Relaxed crystal structures

LiAgCl4 (C2/m), relaxed in r2SCAN:
{"group": "C2/m", "cell": {"a": 8.701, "b": 7.713, "c": 4.185, "beta": 101.09}, "sites": [["Li", "2a", 0, 0, 0], ["Ag", "2d", 0, 0.5, 0.5], ["Cl", "4h", 0, 0.1968, 0.5], ["Cl", "4i", 0.2998, 0, 0.0438]]}

LiAgF4 (Pmna), relaxed in r2SCAN:
{"group": "Pmna", "cell": {"a": 6.374, "b": 3.481, "c": 6.587}, "sites": [["Li", "2c", 0.5, 0.5, 0], ["Ag", "2a", 0, 0, 0], ["F", "4e", 0.3025, 0, 0], ["F", "4h", 0, 0.4074, 0.2028]]}

LiAgF4 (C2/m), relaxed in HSE06:
{"group": "C2/m", "cell": {"a": 6.755, "b": 6.411, "c": 3.555, "beta": 99.08}, "sites": [["Li", "2a", 0, 0, 0], ["Ag", "2d", 0, 0.5, 0.5], ["F", "4h", 0, 0.2021, 0.5], ["F", "4i", 0.291, 0, 0.07]]}
